Li2TeCl6 (P-31m)

This crystal was derived from Li2TeCl6 (P-31m; itself a constructed crystal) by rearranging the Li and Te atoms into a pattern of space group P-31m.

r2SCAN+D3(BJ): meta-GGA DFT (VASP), gave the structure
rev-vdW-DF2: plane-wave DFT (Quantum ESPRESSO), relaxed for itself
PET-OMat-S+D3(BJ): machine-learned potential, relaxed for itself
LDA: plane-wave DFT (GPAW), relaxed for itself

Computing times, on virtual CPUs of a shared Intel Xeon server
Method | k-points | One run
r2SCAN+D3(BJ) (VASP) | 4×4×2 | not given
r2SCAN+D3(BJ) (GPAW) | 4×4×2 | 2.2 min on 4 CPUs
rev-vdW-DF2 (Quantum ESPRESSO) | 4×4×2 | not given
LDA (GPAW) | 4×4×2 | 72 s on 2 CPUs
r2SCAN (VASP) | 4×4×2 | not given
HSE06+D3(BJ) (VASP) | 3×3×2 | not given
PET-OMat-S+D3(BJ) | n/a | under 1 s on 1 CPU
One run is the wall time to compute the 18-atom cell from scratch, at fixed geometry with those k-points, plus any analysis of its bands, orbitals and charges, which differs between methods. Semilocal runs correct the energies, forces and stresses of HSE06+D3(BJ) (VASP) for a coarse k-mesh, and a single run's time leaves them out.

The cell's proportions changed by 28% as it relaxed. A machine-learned potential finds that this structure, once disturbed, distorts and gains at least 225 meV per atom.

The crystal is trigonal, P-31m (No. 162), with a = 6.737 Å, c = 9.666 Å. Its sites are Li 1a (0, 0, 0), 1b (0, 0, 1/2), 2c (1/3, 2/3, 0); Te 2d (1/3, 2/3, 1/2); Cl 6k (0, 0.3251, 0.135), 6k (0, 0.3207, 0.642). Li has 6 Cl at 2.55 to 2.62 Å; Te has 6 Cl at 2.67 Å.

At 0 K, PET-OMat-S+D3(BJ) finds it unstable, with imaginary vibration at the zone centre (down to 88i cm⁻¹). In r2SCAN+D3(BJ) another ordering, of space group P-31c, lies 394 meV/atom lower.

Formation energy (eV/atom): r2SCAN+D3(BJ) gives −0.980, rev-vdW-DF2 gives −0.972, PET-OMat-S+D3(BJ) gives −1.077, LDA gives −1.039
Volume per atom (Å³): r2SCAN+D3(BJ) gives 21.11, rev-vdW-DF2 gives 21.62, PET-OMat-S+D3(BJ) gives 21.11, LDA gives 19.76

It has no band gap in r2SCAN+D3(BJ).